Relaxed surfaces of CoAlW8 (Cmmm)

Miller indices refer to the conventional cell with roughly a = 3.1 Å, b = 21.8 Å, c = 4.4 Å. A slab's termination, or an adsorbate's site, needn't be the most stable one. Unless it was free, the lattice is the bulk crystal's, which may come from another functional.

A (010) slab with Al6Co2 beyond the crystal's formula (Al10Co6W32, net moment 2 μB), relaxed in r2SCAN:
48
Lattice="6.3306 0 0 0 8.7763 0 0 0 25.7467" pbc="T T F"
Al 0.011 0 7.279
Al 1.665 2.346 7.338
Al 4.667 2.341 7.338
Al 1.665 6.43 7.338
Al 4.667 6.435 7.338
Co 3.153 0 7.497
Co 3.168 4.388 7.504
Co 6.329 4.388 7.499
W 4.734 0 9.449
W 1.582 4.388 9.448
W 1.596 0 9.461
W -0.001 2.176 9.513
W 3.165 2.199 9.549
W 4.748 4.388 9.451
W -0.001 6.6 9.513
W 3.165 6.577 9.549
W 3.165 0 11.742
W 1.579 2.2 11.733
W 4.751 2.195 11.73
W 1.579 6.576 11.733
W 4.751 6.581 11.73
W -0.001 0 11.758
W 3.168 4.388 11.763
W 6.329 4.388 11.752
W 1.58 0 13.984
W 4.749 0 13.995
W 3.169 2.188 14.013
W 6.327 2.193 14.017
W 1.583 4.388 14.004
W 4.749 4.388 13.989
W 3.169 6.588 14.013
W 6.327 6.584 14.017
W 1.583 2.189 16.198
W 4.749 2.212 16.234
W 1.583 6.587 16.198
W 4.749 6.565 16.234
W 0 0 16.296
W 3.166 0 16.299
W 0.014 4.388 16.298
W 3.152 4.388 16.286
Co 1.58 0 18.242
Co 4.749 0 18.247
Co 1.595 4.388 18.25
Al 0.081 2.047 18.408
Al 3.083 2.042 18.409
Al 0.081 6.729 18.408
Al 3.083 6.734 18.409
Al 4.737 4.388 18.467

A (010) slab with Al2Co2 beyond the crystal's formula (Al4Co4W16), relaxed in r2SCAN:
24
Lattice="3.1653 0 0 0 8.7763 0 0 0 25.7467" pbc="T T F"
Al 1.583 2.194 7.36
Al 1.583 6.582 7.36
Co 0 0 7.471
Co 0 4.388 7.471
W 1.583 0 9.428
W 1.583 4.388 9.428
W 0 2.194 9.547
W 0 6.582 9.547
W 1.583 2.194 11.729
W 1.583 6.582 11.729
W 0 0 11.755
W 0 4.388 11.755
W 1.583 0 13.991
W 0 2.194 14.017
W 1.583 4.388 13.991
W 0 6.582 14.017
W 1.583 2.194 16.2
W 1.583 6.582 16.2
W 0 0 16.319
W 0 4.388 16.319
Co 1.583 0 18.276
Co 1.583 4.388 18.276
Al 0 2.194 18.387
Al 0 6.582 18.387

A (010) slab with Al4 beyond the crystal's formula (Al6Co2W16, net moment 1.5 μB), relaxed in r2SCAN:
24
Lattice="3.1653 0 0 0 8.7763 0 0 0 25.7467" pbc="T T F"
Al 0 0 7.31
Al 1.583 2.453 7.29
Al 1.583 6.324 7.29
Co 0 4.388 7.526
W 1.583 0 9.505
W 0 2.185 9.512
W 1.583 4.388 9.463
W 0 6.592 9.512
W 1.583 2.202 11.735
W 1.583 6.574 11.735
W 0 0 11.756
W 0 4.388 11.754
W 1.583 0 13.993
W 0 2.186 14.012
W 1.583 4.388 13.991
W 0 6.591 14.012
W 1.583 2.204 16.234
W 0 4.388 16.242
W 1.583 6.573 16.234
W 0 0 16.284
Co 1.583 0 18.221
Al 1.583 4.388 18.437
Al 0 1.936 18.456
Al 0 6.841 18.456

A (010) slab with Al4Co2 beyond the crystal's formula (Al8Co6W32, net moment 3.3 μB), relaxed in r2SCAN:
46
Lattice="3.1653 0 0 0 17.5527 0 0 0 25.7467" pbc="T T F"
Al 1.583 11.405 7.309
Al 1.583 2.133 7.41
Al 1.583 6.16 7.363
Al 1.583 15.479 7.368
Co 0 0.031 7.537
Co 0 4.238 7.542
Co 0 13.354 7.474
W 1.583 8.756 9.4
W 0 10.97 9.44
W 1.583 13.226 9.442
W 1.583 0.019 9.487
W 1.583 4.332 9.516
W 0 6.562 9.496
W 0 2.179 9.615
W 0 15.396 9.564
W 1.583 6.564 11.722
W 0 8.767 11.661
W 1.583 10.969 11.651
W 0 13.164 11.718
W 1.583 15.375 11.742
W 0 0.011 11.805
W 1.583 2.199 11.81
W 0 4.388 11.813
W 1.583 8.776 13.933
W 0 10.965 13.936
W 1.583 13.153 13.941
W 1.583 0.001 14.029
W 0 6.601 14.024
W 0 15.342 14.005
W 0 2.195 14.096
W 1.583 4.398 14.085
W 1.583 10.985 16.132
W 0 8.833 16.231
W 1.583 15.321 16.183
W 1.583 2.195 16.306
W 0 4.408 16.347
W 1.583 6.603 16.251
W 0 13.146 16.259
W 0 17.491 16.304
Co 1.583 8.926 18.204
Co 1.583 13.133 18.209
Al 0 11.031 18.337
Co 1.583 17.363 18.272
Al 0 1.759 18.437
Al 0 7.005 18.384
Al 0 15.238 18.379

A (010) slab with Al4Co2W2 beyond the crystal's formula (Al8Co6W34, net moment 2.9 μB), relaxed in r2SCAN:
48
Lattice="3.1653 0 0 0 17.5527 0 0 0 25.7467" pbc="T T F"
Al 1.583 2.125 7.34
Al 1.583 6.434 7.328
Al 1.583 11.116 7.32
Al 1.583 15.418 7.332
W 0 8.774 7.353
Co 0 4.255 7.477
Co 0 13.29 7.477
Co 0 17.545 7.494
W 1.583 0 9.449
W 1.583 4.387 9.43
W 1.583 8.774 9.416
W 1.583 13.165 9.423
W 0 2.189 9.542
W 0 6.563 9.541
W 0 10.989 9.536
W 0 15.362 9.538
W 1.583 2.192 11.73
W 1.583 6.586 11.729
W 1.583 10.967 11.721
W 1.583 15.36 11.722
W 0 -0.001 11.766
W 0 4.386 11.757
W 0 8.777 11.759
W 0 13.167 11.754
W 0 2.198 14.025
W 1.583 4.387 13.988
W 0 6.578 14.018
W 1.583 8.779 13.99
W 0 10.973 14.017
W 1.583 13.165 13.981
W 0 15.357 14.025
W 1.583 17.551 13.992
W 1.583 2.175 16.211
W 1.583 6.602 16.206
W 1.583 10.975 16.204
W 1.583 15.355 16.208
W 0 -0.001 16.324
W 0 4.39 16.331
W 0 8.778 16.317
W 0 13.164 16.298
Co 1.583 8.91 18.269
Co 1.583 13.173 18.253
Co 1.583 17.427 18.27
Al 0 2.048 18.426
W 1.583 4.39 18.394
Al 0 6.73 18.419
Al 0 11.04 18.407
Al 0 15.299 18.415

A (010) slab with Al2 beyond the crystal's formula (Al4Co2W16), relaxed in r2SCAN:
22
Lattice="3.1653 0 0 0 8.7763 0 0 0 25.7467" pbc="T T F"
Al 1.583 1.904 7.389
Al 1.583 6.873 7.389
Co 0 0 7.541
W 1.583 4.388 9.435
W 1.583 0 9.524
W 0 2.217 9.518
W 0 6.56 9.518
W 1.583 2.203 11.735
W 0 4.388 11.725
W 1.583 6.573 11.735
W 0 0 11.766
W 1.583 0 13.981
W 0 2.203 14.011
W 1.583 4.388 14.022
W 0 6.573 14.011
W 0 0 16.222
W 1.583 2.216 16.229
W 1.583 6.56 16.229
W 0 4.388 16.312
Co 1.583 0 18.206
Al 0 1.903 18.358
Al 0 6.873 18.358
